Relaxed structures from a DFT study of Te on Ge's site at the extrinsic stacking fault on (111) in Ge (Fd-3m)

They can include metastable forms and reference structures, such as a clean host or a free molecule. Learned potentials proposed many of the starting structures, and made any amorphous part.

A guest at one site (Ge167Te), relaxed in r2SCAN:
168
Lattice="12.042 -6.9525 0 0 13.9049 0 0 0 22.9869" pbc="T T T"
Ge 6.024 -3.477 2.436
Ge 10.025 -3.47 2.415
Ge 0.003 0.001 2.428
Ge 4.018 0.002 2.433
Ge 8.033 0.003 2.436
Ge 2.012 3.477 2.433
Ge 6.031 3.481 2.426
Ge 10.045 3.483 2.439
Ge 0.002 6.953 2.436
Ge 4.02 6.954 2.436
Ge 8.04 6.956 2.439
Ge 2.008 10.415 2.415
Ge 12.029 -4.623 3.219
Ge 6.025 -1.156 3.249
Ge 4.029 2.325 3.248
Ge 8.037 2.323 3.247
Ge 2.012 5.795 3.249
Ge 6.031 5.797 3.247
Ge 2.012 12.728 3.219
Ge 8.03 -4.631 3.258
Ge 10.038 -1.16 3.25
Ge 10.045 5.799 3.269
Ge 0.005 9.268 3.258
Ge 4.016 9.271 3.25
Ge 8.055 -4.639 5.717
Ge 2.014 -1.152 5.661
Ge 6.028 -1.167 5.707
Ge 10.04 -1.157 5.709
Ge 0.01 2.319 5.661
Ge 4.04 2.332 5.711
Ge 8.056 2.327 5.705
Ge 2.005 5.803 5.707
Ge 6.044 5.812 5.705
Ge 10.058 5.806 5.732
Ge 0.011 9.294 5.717
Ge 4.019 9.271 5.709
Ge 4.011 -2.311 6.513
Ge 8.035 -2.319 6.528
Ge 2.015 1.162 6.471
Ge 6.05 1.162 6.499
Ge 10.054 1.159 6.526
Ge 0.005 4.628 6.513
Ge 8.044 4.643 6.528
Ge 4.032 4.657 6.5
Ge 2.01 8.117 6.528
Ge 6.032 8.126 6.527
Ge 10.071 -5.786 6.56
Ge 0.026 11.613 6.561
Ge 0.978 0.564 8.555
Ge 9.982 -5.756 9.038
Ge 8.018 -2.338 9.004
Ge 12.03 -2.313 8.993
Ge 6.156 1.106 8.973
Ge 10.015 1.117 9.003
Ge 8.053 4.649 9.005
Ge 4.037 4.777 8.973
Ge 1.985 8.111 9.004
Ge 5.975 8.113 9.003
Ge 0.007 11.521 9.038
Ge 4.013 11.573 8.993
Ge 11.999 -4.605 9.846
Ge 6.018 -1.19 9.838
Ge 10.015 -1.181 9.83
Te 3.851 2.222 9.783
Ge 12.001 2.258 9.838
Ge 1.979 5.805 9.838
Ge 10.061 5.808 9.821
Ge 3.985 9.262 9.83
Ge 7.957 9.262 9.838
Ge 2.013 12.692 9.846
Ge 8.069 2.346 9.851
Ge 6.067 5.813 9.851
Ge 8.018 -4.627 12.289
Ge 12.034 -4.638 12.289
Ge 6.031 -1.163 12.292
Ge 10.04 -1.166 12.284
Ge 8.051 2.311 12.301
Ge 2.009 5.803 12.292
Ge 6.027 5.815 12.301
Ge 10.034 5.792 12.276
Ge 0.002 9.256 12.289
Ge 4.011 9.277 12.284
Ge 2.001 12.74 12.289
Ge 4.044 2.334 12.449
Ge 10.03 -3.477 13.117
Ge 4.015 -0.031 13.127
Ge 8.036 -0.008 13.116
Ge 12.038 -0.004 13.122
Ge 1.981 3.491 13.127
Ge 6.075 3.507 13.137
Ge 10.05 3.479 13.116
Ge 12.038 6.949 13.111
Ge 4.013 6.962 13.116
Ge 8.039 6.962 13.116
Ge 2.005 10.424 13.117
Ge 6.016 10.426 13.122
Ge 10.027 -3.477 15.594
Ge 0 -0.001 15.589
Ge 4.013 -0.003 15.605
Ge 8.03 -0.002 15.596
Ge 12.04 -0.007 15.598
Ge 2.005 3.476 15.605
Ge 6.03 3.481 15.614
Ge 10.039 3.476 15.593
Ge 4.014 6.953 15.596
Ge 8.031 6.954 15.593
Ge 2.004 10.421 15.594
Ge 6.015 10.429 15.598
Ge 12.036 -4.637 16.415
Ge 6.024 -1.16 16.418
Ge 10.035 -1.162 16.421
Ge 4.016 2.318 16.419
Ge 8.038 2.315 16.421
Ge 2.009 5.795 16.418
Ge 6.025 5.802 16.421
Ge 10.038 5.794 16.414
Ge -0.001 9.265 16.418
Ge 4.012 9.27 16.421
Ge 8.024 9.27 16.418
Ge 2.003 12.74 16.415
Ge 8.027 -4.634 18.873
Ge 2.008 -1.16 18.872
Ge 6.021 -1.157 18.872
Ge 10.035 -1.159 18.876
Ge 0 2.317 18.872
Ge 4.017 2.318 18.876
Ge 8.034 2.317 18.876
Ge 2.009 5.791 18.872
Ge 6.025 5.797 18.876
Ge 10.038 5.795 18.868
Ge 0.001 9.267 18.873
Ge 4.015 9.269 18.876
Ge 10.035 -5.794 19.687
Ge 4.016 -2.317 19.69
Ge 8.027 -2.316 19.687
Ge 2.009 1.159 19.689
Ge 6.026 1.16 19.69
Ge 10.039 1.158 19.695
Ge 0.002 4.635 19.69
Ge 4.018 4.637 19.69
Ge 8.034 4.637 19.688
Ge 2.009 8.108 19.687
Ge 6.023 8.113 19.695
Ge 0.001 11.586 19.687
Ge 10.037 -5.792 22.142
Ge 4.016 -2.316 22.146
Ge 8.025 -2.313 22.141
Ge 2.009 1.159 22.146
Ge 6.025 1.161 22.146
Ge 0.003 4.635 22.146
Ge 4.019 4.636 22.146
Ge 8.036 4.638 22.143
Ge 2.01 8.105 22.141
Ge 0.003 11.587 22.142
Ge 10.039 1.16 22.152
Ge 6.025 8.112 22.152
Ge 6.023 -3.474 22.966
Ge 10.031 -3.472 22.951
Ge 0 -0.001 22.961
Ge 4.019 0.004 22.963
Ge 8.031 0.002 22.966
Ge 2.014 3.477 22.963
Ge 6.03 3.481 22.958
Ge 10.04 3.479 22.968
Ge 0.004 6.952 22.966
Ge 4.018 6.953 22.966
Ge 8.034 6.954 22.968
Ge 2.01 10.421 22.951

A guest at one site (Ge167Te), relaxed in r2SCAN:
168
Lattice="12.042 -6.9525 0 0 13.9049 0 0 0 22.9869" pbc="T T T"
Ge 10.029 -3.473 2.425
Ge -0.001 0.001 2.429
Ge 4.013 0.007 2.435
Ge 8.027 0.001 2.431
Ge 12.037 0.006 2.424
Ge 2.012 3.475 2.435
Ge 6.017 3.476 2.433
Ge 10.04 3.48 2.425
Ge 4.013 6.954 2.431
Ge 8.032 6.958 2.425
Ge 2.006 10.424 2.425
Ge 6.023 10.424 2.424
Ge 8.028 -4.634 3.248
Ge 12.037 -4.629 3.234
Ge 6.019 -1.165 3.234
Ge 10.035 -1.156 3.246
Ge 8.034 2.324 3.233
Ge 1.999 5.798 3.234
Ge 6.028 5.798 3.234
Ge 10.036 5.796 3.247
Ge 0 9.272 3.248
Ge 4.015 9.271 3.246
Ge 2.008 12.741 3.234
Ge 4.016 2.321 3.269
Ge 8.027 -4.634 5.705
Ge 12.022 -4.627 5.685
Ge 6.025 -1.18 5.685
Ge 10.03 -1.154 5.704
Ge 4.016 2.32 5.748
Ge 8.047 2.327 5.684
Ge 12.041 2.318 5.705
Ge 1.989 5.81 5.685
Ge 6.037 5.808 5.684
Ge 10.04 5.798 5.705
Ge 4.014 9.266 5.704
Ge 2.003 12.728 5.685
Ge 10.033 -5.79 6.525
Ge 8.031 -2.318 6.525
Ge 12.039 -2.315 6.515
Ge 1.967 1.137 6.479
Ge 6.065 1.135 6.478
Ge 10.035 1.161 6.525
Ge 8.03 4.638 6.515
Ge 4.014 4.688 6.478
Ge 2.006 8.117 6.525
Ge 6.021 8.112 6.525
Ge 0.001 11.587 6.525
Ge 4.013 11.586 6.515
Ge 1.732 1.002 8.903
Ge 6.283 1.001 8.904
Ge 4.007 4.942 8.904
Ge 8.042 -2.338 8.997
Ge 12.028 -2.313 8.994
Ge 10.05 1.154 9
Ge 8.031 4.639 8.993
Ge 12.025 4.618 8.998
Ge 1.995 8.136 8.997
Ge 6.023 8.129 9
Ge 10.011 8.107 8.998
Ge 4.009 11.576 8.994
Ge 11.976 -4.618 9.844
Ge 6.037 -1.224 9.842
Ge 10.022 -1.156 9.827
Te 4.009 2.316 9.793
Ge 8.085 2.333 9.843
Ge 12.039 2.319 9.829
Ge 1.957 5.843 9.842
Ge 6.061 5.837 9.842
Ge 10.039 5.797 9.826
Ge 4.009 9.26 9.827
Ge 8.027 9.269 9.829
Ge 1.987 12.684 9.844
Ge 8.027 -4.634 12.284
Ge 12.03 -4.643 12.297
Ge 6.037 -1.162 12.295
Ge 10.039 -1.162 12.283
Ge 8.038 2.31 12.295
Ge 2.01 5.812 12.295
Ge 6.018 5.809 12.295
Ge 10.029 5.792 12.282
Ge -0.001 9.272 12.284
Ge 4.012 9.278 12.283
Ge 1.993 12.742 12.297
Ge 4.011 2.318 12.506
Ge 10.028 -3.475 13.119
Ge 4.015 -0.046 13.141
Ge 8.038 -0.004 13.122
Ge 12.037 0.005 13.115
Ge 1.966 3.503 13.141
Ge 6.058 3.499 13.141
Ge 10.039 3.479 13.117
Ge 12.032 6.948 13.122
Ge 4.014 6.966 13.122
Ge 8.031 6.957 13.117
Ge 2.003 10.425 13.118
Ge 6.021 10.424 13.115
Ge 10.028 -3.477 15.596
Ge 4.009 -0.015 15.616
Ge 8.025 -0.001 15.602
Ge 12.037 0.001 15.593
Ge 1.99 3.482 15.616
Ge 6.028 3.482 15.614
Ge 10.033 3.475 15.594
Ge 4.01 6.953 15.602
Ge 8.024 6.953 15.594
Ge 12.037 6.952 15.602
Ge 2.001 10.426 15.596
Ge 6.018 10.427 15.593
Ge 12.03 -4.638 16.426
Ge 6.023 -1.165 16.425
Ge 10.034 -1.16 16.417
Ge 4.01 2.317 16.409
Ge 8.032 2.314 16.424
Ge 12.038 2.317 16.416
Ge 2.002 5.801 16.425
Ge 6.019 5.802 16.424
Ge 10.03 5.793 16.416
Ge 4.011 9.272 16.417
Ge 8.024 9.269 16.416
Ge 1.997 12.74 16.426
Ge 12.038 -4.636 18.878
Ge 6.022 -1.159 18.877
Ge 10.034 -1.158 18.872
Ge 4.011 2.318 18.87
Ge 8.027 2.317 18.877
Ge 12.039 2.318 18.872
Ge 2.006 5.797 18.877
Ge 6.019 5.796 18.877
Ge 10.033 5.794 18.871
Ge 4.012 9.271 18.872
Ge 8.025 9.27 18.872
Ge 2.003 12.746 18.878
Ge 4.013 -2.316 19.69
Ge 8.028 -2.318 19.689
Ge 2.006 1.16 19.69
Ge 6.019 1.16 19.689
Ge 10.035 1.159 19.69
Ge -0.001 4.636 19.69
Ge 4.013 4.635 19.689
Ge 8.027 4.636 19.689
Ge 12.039 4.634 19.689
Ge 2.005 8.114 19.689
Ge 6.02 8.113 19.69
Ge 10.031 8.112 19.689
Ge 10.033 -5.793 22.144
Ge 4.013 -2.316 22.146
Ge 8.027 -2.317 22.144
Ge 2.006 1.16 22.146
Ge 6.019 1.16 22.146
Ge 10.033 1.159 22.145
Ge -0.001 4.636 22.147
Ge 4.012 4.635 22.146
Ge 8.027 4.636 22.145
Ge 12.04 4.636 22.144
Ge 2.006 8.112 22.144
Ge 6.019 8.112 22.145
Ge 12.041 -6.951 22.961
Ge 6.021 -3.477 22.958
Ge 10.033 -3.474 22.959
Ge 4.013 0.003 22.965
Ge 8.027 0.001 22.962
Ge 12.04 0.003 22.958
Ge 2.008 3.477 22.965
Ge 6.019 3.477 22.963
Ge 10.036 3.478 22.959
Ge 4.013 6.954 22.962
Ge 8.029 6.955 22.959
Ge 2.006 10.428 22.959

A guest at one site (Ge167Te), relaxed in r2SCAN:
168
Lattice="12.042 -6.9525 0 0 13.9049 0 0 0 22.9869" pbc="T T T"
Ge 6.027 -3.474 2.433
Ge 10.028 -3.463 2.413
Ge 0.004 0.002 2.431
Ge 4.024 0.002 2.433
Ge 8.033 0.005 2.433
Ge 2.015 3.482 2.433
Ge 6.044 3.489 2.408
Ge 10.045 3.48 2.434
Ge 0.006 6.955 2.433
Ge 4.022 6.953 2.433
Ge 8.037 6.958 2.434
Ge 2.016 10.415 2.413
Ge 8.033 -4.629 3.245
Ge 12.037 -4.624 3.218
Ge 6.029 -1.157 3.249
Ge 10.04 -1.153 3.243
Ge 4.038 2.33 3.216
Ge 8.039 2.324 3.241
Ge 2.013 5.799 3.249
Ge 6.033 5.798 3.241
Ge 10.041 5.796 3.25
Ge 0.009 9.27 3.245
Ge 4.022 9.27 3.243
Ge 2.015 12.735 3.218
Ge 8.03 -4.627 5.699
Ge 12.007 -4.604 5.667
Ge 6.034 -1.159 5.704
Ge 10.037 -1.148 5.696
Ge 8.047 2.326 5.694
Ge 4.075 2.352 5.664
Ge 2.014 5.803 5.704
Ge 6.039 5.804 5.694
Ge 10.039 5.795 5.704
Ge 0.009 9.266 5.699
Ge 4.025 9.265 5.696
Ge 2.017 12.699 5.667
Ge 2.025 1.168 6.206
Ge 10.033 -5.792 6.523
Ge 4.031 -2.325 6.522
Ge 8.041 -2.313 6.53
Ge 6.046 1.16 6.519
Ge 10.044 1.165 6.524
Ge 8.035 4.638 6.529
Ge 0.003 4.652 6.523
Ge 4.029 4.655 6.52
Ge 2.018 8.119 6.53
Ge 6.032 8.115 6.524
Ge 0.002 11.583 6.523
Ge 8.038 -2.318 9.01
Ge 12.023 -2.256 8.998
Ge 6.082 1.142 8.996
Te 2.006 1.158 8.987
Ge 10.033 1.162 9.002
Ge 8.027 4.633 9.009
Ge 12.004 4.593 8.998
Ge 4.031 4.695 8.996
Ge 2.012 8.119 9.01
Ge 6.024 8.107 9.002
Ge 9.98 8.098 8.998
Ge 4.058 11.539 8.998
Ge 6.033 -1.165 9.848
Ge 10.017 -1.137 9.844
Ge 8.051 2.326 9.843
Ge 2.009 5.806 9.848
Ge 6.041 5.808 9.843
Ge 10.032 5.791 9.849
Ge -0.001 9.249 9.842
Ge 4.025 9.243 9.844
Ge 8.01 9.278 9.842
Ge 11.819 -4.499 9.924
Ge 4.242 2.448 9.917
Ge 2.014 12.484 9.924
Ge 8.032 -4.635 12.295
Ge 12.027 -4.623 12.347
Ge 6.037 -1.164 12.3
Ge 10.039 -1.156 12.295
Ge 4.03 2.326 12.344
Ge 8.031 2.317 12.295
Ge 2.011 5.809 12.3
Ge 6.023 5.796 12.295
Ge 10.027 5.788 12.3
Ge 0.003 9.272 12.295
Ge 4.019 9.27 12.295
Ge 2.01 12.726 12.347
Ge 10.019 -3.462 13.146
Ge 4.03 -0.009 13.12
Ge 8.036 0.004 13.126
Ge 2.008 3.493 13.12
Ge 6.041 3.487 13.141
Ge 10.038 3.472 13.124
Ge 12.032 6.946 13.12
Ge -0.001 6.957 13.123
Ge 4.022 6.956 13.126
Ge 8.027 6.955 13.124
Ge 2.012 10.406 13.146
Ge 6.025 10.424 13.123
Ge 10.022 -3.472 15.625
Ge 0 -0.001 15.602
Ge 4.012 -0.002 15.603
Ge 8.028 0.002 15.606
Ge 12.038 -0.003 15.603
Ge 2.005 3.474 15.603
Ge 6.028 3.479 15.621
Ge 10.035 3.473 15.604
Ge 4.017 6.951 15.606
Ge 8.026 6.953 15.604
Ge 2.005 10.414 15.625
Ge 6.017 10.425 15.603
Ge 12.039 -4.634 16.423
Ge 6.022 -1.16 16.417
Ge 10.033 -1.154 16.434
Ge 4.015 2.317 16.42
Ge 8.033 2.317 16.432
Ge 12.037 2.311 16.432
Ge 2.007 5.794 16.417
Ge 6.024 5.797 16.432
Ge 10.035 5.793 16.417
Ge 4.017 9.264 16.434
Ge 8.02 9.268 16.432
Ge 2.007 12.742 16.423
Ge 8.028 -4.636 18.882
Ge 2.011 -1.158 18.876
Ge 6.023 -1.156 18.869
Ge 10.039 -1.154 18.882
Ge 0.004 2.319 18.876
Ge 4.017 2.318 18.874
Ge 8.034 2.318 18.882
Ge 2.011 5.793 18.869
Ge 6.025 5.798 18.882
Ge 10.042 5.797 18.868
Ge 0 9.269 18.882
Ge 4.021 9.27 18.882
Ge 10.04 -5.793 19.687
Ge 4.019 -2.315 19.689
Ge 8.03 -2.314 19.684
Ge 2.011 1.16 19.692
Ge 6.025 1.16 19.687
Ge 10.038 1.16 19.702
Ge 0.005 4.637 19.689
Ge 4.018 4.636 19.687
Ge 8.037 4.639 19.685
Ge 2.012 8.109 19.684
Ge 6.025 8.112 19.702
Ge 0.004 11.589 19.687
Ge 10.039 -5.791 22.143
Ge 4.019 -2.316 22.145
Ge 8.028 -2.313 22.139
Ge 2.012 1.161 22.149
Ge 6.027 1.161 22.142
Ge 0.005 4.638 22.145
Ge 4.019 4.637 22.142
Ge 8.04 4.641 22.139
Ge 2.012 8.107 22.139
Ge 0.005 11.589 22.143
Ge 10.039 1.161 22.156
Ge 6.026 8.112 22.156
Ge 10.035 -3.47 22.948
Ge 6.035 3.483 22.945
Ge 2.013 10.424 22.948
Ge 6.027 -3.473 22.965
Ge 0.005 0.002 22.962
Ge 4.021 0.002 22.963
Ge 8.032 0.002 22.965
Ge 2.013 3.48 22.963
Ge 10.043 3.48 22.966
Ge 0.006 6.954 22.965
Ge 4.019 6.953 22.965
Ge 8.036 6.956 22.966

A guest at one site (Ge167Te), relaxed in r2SCAN:
168
Lattice="12.042 -6.9525 0 0 13.9049 0 0 0 22.9869" pbc="T T T"
Ge 6.016 -3.472 2.444
Ge 10.02 -3.468 2.429
Ge 4.014 -0.001 2.428
Ge 8.021 0.002 2.444
Ge 12.032 0 2.439
Ge 1.998 3.484 2.434
Ge 6.041 3.49 2.409
Ge 10.033 3.481 2.438
Ge 4.008 6.951 2.438
Ge 8.022 6.96 2.439
Ge 12.03 6.956 2.434
Ge 2.005 10.404 2.409
Ge 12.027 -4.626 3.246
Ge 4.033 2.335 3.2
Ge 2.001 12.721 3.2
Ge 8.023 -4.63 3.264
Ge 6.015 -1.155 3.27
Ge 10.028 -1.157 3.264
Ge 8.03 2.321 3.256
Ge 12.038 2.318 3.253
Ge 1.998 5.798 3.258
Ge 6.019 5.797 3.253
Ge 10.027 5.799 3.258
Ge 4.012 9.267 3.256
Ge 4.055 2.348 5.646
Ge 2 12.694 5.646
Ge 11.941 -4.577 5.71
Ge 6.013 -1.155 5.734
Ge 10.022 -1.149 5.723
Ge 8.019 2.325 5.714
Ge 12.034 2.316 5.711
Ge 1.985 5.799 5.714
Ge 6.018 5.799 5.712
Ge 10.018 5.809 5.714
Ge 4.002 9.272 5.714
Ge 8.012 9.275 5.722
Ge 1.975 1.177 6.219
Ge 10.026 1.17 6.539
Ge 4.001 4.65 6.521
Ge 8.022 4.639 6.54
Ge 12.023 4.638 6.52
Ge 2 8.114 6.54
Ge 6.008 8.113 6.539
Ge 8.022 -2.314 6.553
Ge 12.024 -2.283 6.581
Ge 6.017 1.164 6.553
Ge 9.996 8.11 6.581
Ge 4.007 11.587 6.553
Te 2.795 0.703 8.653
Ge 8.03 -2.32 9.032
Ge 10.077 1.143 9.015
Ge 6.146 1.173 9.034
Ge 8.041 4.634 9.017
Ge 11.963 4.613 8.999
Ge 3.993 4.713 8.999
Ge 2.015 8.097 9.017
Ge 6.059 8.085 9.015
Ge 4.062 11.47 9.035
Ge 10.089 -5.728 9.059
Ge 12.01 -2.396 9.058
Ge 8.038 -4.64 9.841
Ge 6.02 -1.161 9.844
Ge 10.042 -1.165 9.839
Ge 0.209 2.197 9.761
Ge 1.946 5.788 9.839
Ge 6.04 5.788 9.84
Ge 10.007 5.846 9.839
Ge 0.016 9.256 9.841
Ge 8.125 2.332 9.853
Ge 4.266 2.473 9.936
Ge 4.05 9.176 9.853
Ge 1.996 12.449 9.936
Ge 12.004 -4.613 12.216
Ge 8.028 -4.627 12.293
Ge 6.031 -1.164 12.296
Ge 10.03 -1.162 12.292
Ge 8.037 2.323 12.303
Ge 12.035 2.318 12.297
Ge 2.004 5.793 12.294
Ge 6.018 5.801 12.296
Ge 10.034 5.797 12.294
Ge 4.014 9.26 12.303
Ge 3.991 2.335 12.361
Ge 1.982 12.758 12.361
Ge 12.012 -6.904 13.117
Ge 10.031 -3.474 13.128
Ge 4.024 -0.006 13.116
Ge 8.032 0.005 13.119
Ge 12.036 -0.002 13.114
Ge 1.95 3.477 13.118
Ge 6.029 3.488 13.129
Ge 10.035 3.485 13.126
Ge 4.007 6.948 13.126
Ge 8.027 6.959 13.115
Ge 2.001 10.416 13.129
Ge 6.018 10.422 13.119
Ge 12.033 -6.943 15.593
Ge 10.017 -3.467 15.602
Ge 4.008 0.003 15.598
Ge 8.023 0.004 15.597
Ge 12.035 0.002 15.595
Ge 1.994 3.478 15.594
Ge 6.021 3.481 15.607
Ge 10.034 3.483 15.602
Ge 4.008 6.949 15.602
Ge 8.022 6.957 15.595
Ge 2.003 10.426 15.607
Ge 6.015 10.43 15.597
Ge 12.028 -4.627 16.42
Ge 1.998 -1.154 16.414
Ge 6.017 -1.156 16.415
Ge 10.029 -1.152 16.424
Ge 4.006 2.323 16.414
Ge 8.029 2.32 16.42
Ge 12.036 2.317 16.423
Ge 1.999 5.794 16.417
Ge 6.019 5.8 16.423
Ge 10.031 5.801 16.417
Ge 4.012 9.269 16.42
Ge 8.02 9.272 16.424
Ge 12.033 -4.63 18.874
Ge 2.001 -1.155 18.871
Ge 6.015 -1.156 18.87
Ge 10.028 -1.152 18.878
Ge 4.007 2.319 18.872
Ge 8.024 2.321 18.876
Ge 12.035 2.319 18.878
Ge 1.999 5.793 18.87
Ge 6.016 5.798 18.878
Ge 10.031 5.8 18.87
Ge 4.008 9.27 18.876
Ge 8.018 9.271 18.878
Ge 10.028 -5.789 19.692
Ge 4.009 -2.315 19.687
Ge 8.021 -2.314 19.689
Ge 12.034 -2.314 19.692
Ge 2 1.163 19.69
Ge 6.017 1.161 19.687
Ge 10.029 1.163 19.699
Ge 4.008 4.638 19.688
Ge 8.027 4.641 19.686
Ge 12.037 4.639 19.688
Ge 2.001 8.109 19.686
Ge 6.014 8.114 19.699
Ge 10.027 -5.789 22.147
Ge 8.018 -2.312 22.146
Ge 12.034 -2.314 22.147
Ge 2.002 1.161 22.147
Ge 6.018 1.161 22.143
Ge 4.009 4.637 22.145
Ge 8.031 4.643 22.14
Ge 12.037 4.638 22.145
Ge 2 8.104 22.14
Ge 4.01 11.587 22.143
Ge 10.028 1.163 22.155
Ge 6.014 8.114 22.155
Ge 6.026 3.484 22.946
Ge 2.003 10.421 22.946
Ge 12.035 -6.948 22.963
Ge 6.016 -3.471 22.972
Ge 10.025 -3.47 22.961
Ge 4.012 0.001 22.959
Ge 8.021 0.003 22.972
Ge 12.035 0.002 22.969
Ge 2 3.48 22.963
Ge 10.032 3.482 22.968
Ge 4.008 6.953 22.968
Ge 8.023 6.958 22.969

A guest at one site (Ge167Te), relaxed in r2SCAN:
168
Lattice="12.042 -6.9525 0 0 13.9049 0 0 0 22.9869" pbc="T T T"
Ge 9.991 -3.451 2.378
Ge 4.018 -0.002 2.446
Ge 8.027 0.008 2.436
Ge 12.037 -0.006 2.436
Ge 2.007 3.48 2.446
Ge 6.065 3.501 2.378
Ge 10.044 3.474 2.436
Ge 4.021 6.946 2.436
Ge 8.031 6.96 2.436
Ge 12.04 6.951 2.446
Ge 2.008 10.376 2.377
Ge 6.013 10.426 2.436
Ge 11.987 -4.602 3.189
Ge 4.07 2.349 3.191
Ge 2.008 12.681 3.189
Ge 8.022 -4.628 3.251
Ge 6.025 -1.161 3.253
Ge 10.027 -1.157 3.251
Ge 8.036 2.325 3.25
Ge 2.008 5.797 3.253
Ge 6.032 5.795 3.25
Ge 10.034 5.792 3.253
Ge 0.003 9.26 3.251
Ge 4.013 9.261 3.251
Ge 11.765 -4.475 5.638
Ge 4.291 2.477 5.64
Ge 2.008 12.425 5.638
Ge 6.026 -1.161 5.71
Ge 10.013 -1.144 5.711
Te 2.008 1.158 5.675
Ge 8.053 2.33 5.711
Ge 12.04 2.29 5.712
Ge 2.008 5.798 5.71
Ge 6.045 5.808 5.711
Ge 10.033 5.792 5.71
Ge 4.016 9.243 5.711
Ge 8.004 9.281 5.712
Ge 10.034 1.158 6.547
Ge 6.021 8.11 6.547
Ge 8.026 -2.316 6.555
Ge 12.026 -2.243 6.594
Ge 6.095 1.137 6.594
Ge 8.034 4.638 6.555
Ge 11.988 4.582 6.595
Ge 4.033 4.709 6.594
Ge 2.008 8.108 6.555
Ge 9.963 8.089 6.595
Ge 4.071 11.535 6.594
Ge 2.006 1.158 8.786
Ge 8.027 -2.317 9.034
Ge 10.035 1.158 9.027
Ge 8.029 4.635 9.034
Ge 2.008 8.109 9.034
Ge 6.021 8.11 9.027
Ge 10.045 -5.78 9.066
Ge 12.035 -2.334 9.065
Ge 6.011 1.172 9.065
Ge 4.022 4.619 9.065
Ge 0.017 11.588 9.066
Ge 3.997 11.588 9.065
Ge 2.006 -1.092 9.833
Ge 0.058 2.282 9.833
Ge 3.954 2.282 9.832
Ge 6.019 -1.159 9.852
Ge 10.031 -1.157 9.853
Ge 8.031 2.318 9.854
Ge 2.006 5.792 9.852
Ge 6.023 5.795 9.854
Ge 10.035 5.793 9.852
Ge -0.001 9.265 9.853
Ge 4.014 9.265 9.853
Ge 8.024 9.271 9.853
Ge 8.027 -4.631 12.306
Ge 12.036 -4.631 12.287
Ge 6.018 -1.156 12.305
Ge 10.031 -1.159 12.306
Ge 4.022 2.321 12.286
Ge 8.031 2.322 12.306
Ge 2.008 5.789 12.305
Ge 6.027 5.793 12.306
Ge 10.04 5.796 12.306
Ge 0.004 9.266 12.306
Ge 4.013 9.266 12.306
Ge 2.008 12.738 12.287
Ge 10.035 -3.476 13.127
Ge 0.009 0.005 13.111
Ge 4.005 0.005 13.11
Ge 8.026 0.002 13.121
Ge 2.007 3.465 13.11
Ge 6.021 3.475 13.126
Ge 10.039 3.476 13.121
Ge -0.001 6.949 13.121
Ge 4.016 6.949 13.121
Ge 8.03 6.955 13.121
Ge 2.008 10.428 13.127
Ge 6.018 10.429 13.121
Ge 10.03 -3.474 15.604
Ge 0.001 0 15.588
Ge 4.013 0 15.587
Ge 8.028 0.001 15.598
Ge 12.041 -0.001 15.598
Ge 2.007 3.474 15.587
Ge 6.026 3.478 15.604
Ge 10.037 3.475 15.598
Ge 4.016 6.951 15.598
Ge 8.028 6.954 15.599
Ge 2.007 10.422 15.604
Ge 6.02 10.427 15.598
Ge 8.027 -4.635 16.421
Ge 2.008 -1.159 16.413
Ge 6.018 -1.157 16.409
Ge 10.035 -1.158 16.421
Ge 0.001 2.317 16.413
Ge 4.015 2.317 16.413
Ge 8.031 2.318 16.421
Ge 2.008 5.789 16.409
Ge 6.023 5.795 16.421
Ge 10.039 5.796 16.409
Ge 0 9.268 16.421
Ge 4.015 9.268 16.421
Ge 2.007 -1.158 18.87
Ge 6.016 -1.156 18.86
Ge 10.035 -1.157 18.875
Ge 0.002 2.316 18.87
Ge 4.013 2.316 18.87
Ge 8.03 2.316 18.875
Ge 12.041 2.316 18.875
Ge 2.007 5.787 18.86
Ge 6.021 5.795 18.875
Ge 10.04 5.796 18.86
Ge 4.016 9.269 18.875
Ge 8.027 9.268 18.875
Ge 10.037 -5.795 19.685
Ge 4.015 -2.316 19.685
Ge 8.02 -2.313 19.674
Ge 2.008 1.159 19.693
Ge 6.021 1.158 19.685
Ge 10.036 1.158 19.695
Ge 0.002 4.634 19.685
Ge 4.013 4.634 19.685
Ge 8.037 4.64 19.675
Ge 2.008 8.101 19.674
Ge 6.022 8.111 19.695
Ge 0.001 11.589 19.685
Ge 10.036 -5.793 22.141
Ge 8.01 -2.307 22.125
Ge 6.021 1.16 22.141
Ge 10.036 1.158 22.15
Ge -0.001 4.633 22.141
Ge 4.015 4.634 22.141
Ge 8.047 4.645 22.125
Ge 2.008 8.089 22.125
Ge 6.022 8.111 22.15
Ge 0.002 11.587 22.141
Ge 4.013 11.587 22.141
Ge 2.008 1.158 22.152
Ge 10.014 -3.464 22.923
Ge 6.044 3.489 22.923
Ge 2.008 10.403 22.922
Ge 6.018 -3.475 22.964
Ge 0.001 0 22.97
Ge 4.016 -0.001 22.97
Ge 8.026 0.003 22.964
Ge 2.008 3.477 22.97
Ge 10.04 3.477 22.964
Ge 0 6.948 22.964
Ge 4.016 6.949 22.964
Ge 8.032 6.955 22.964
